Relaxed crystal structures

Zn4TeSe3 (R3m), relaxed in r2SCAN:
{"group": "R3m", "cell": {"a": 4.089, "c": 40.032}, "sites": [["Zn", "3a", 0, 0, 0], ["Zn", "3a", 0, 0, 0.2419], ["Zn", "3a", 0, 0, 0.4944], ["Zn", "3a", 0, 0, 0.747], ["Te", "3a", 0, 0, 0.3078], ["Se", "3a", 0, 0, 0.061], ["Se", "3a", 0, 0, 0.5557], ["Se", "3a", 0, 0, 0.8084]]}

Zn4TeSe3 (I-42m), relaxed in r2SCAN:
{"group": "I-42m", "cell": {"a": 5.781, "c": 11.543}, "sites": [["Te", "2a", 0, 0, 0], ["Se", "2b", 0, 0, 0.5], ["Se", "4d", 0, 0.5, 0.25], ["Zn", "8i", 0.2617, 0.2617, 0.1296]]}

Fe3Se4S2 (Pm), relaxed in r2SCAN:
{"group": "Pm", "cell": {"a": 7.421, "b": 3.517, "c": 10.815, "beta": 99.01}, "sites": [["Fe", "1a", 0, 0, 0], ["Fe", "1a", 0.3325, 0, 0.6751], ["Fe", "1a", 0.6648, 0, 0.3348], ["Fe", "1b", 0.1686, 0.5, 0.3447], ["Fe", "1b", 0.4979, 0.5, 0.0052], ["Fe", "1b", 0.8373, 0.5, 0.6785], ["Se", "1a", 0.0167, 0, 0.6244], ["Se", "1a", 0.3153, 0, 0.0566], ["Se", "1a", 0.3484, 0, 0.2878], ["Se", "1a", 0.6506, 0, 0.7273], ["Se", "1a", 0.6817, 0, 0.9533], ["Se", "1a", 0.9833, 0, 0.3942], ["Se", "1b", 0.6524, 0.5, 0.4794], ["Se", "1b", 0.9857, 0.5, 0.1448], ["S", "1b", 0.0124, 0.5, 0.8663], ["S", "1b", 0.3218, 0.5, 0.8124], ["S", "1b", 0.3414, 0.5, 0.5367], ["S", "1b", 0.6737, 0.5, 0.1984]]}
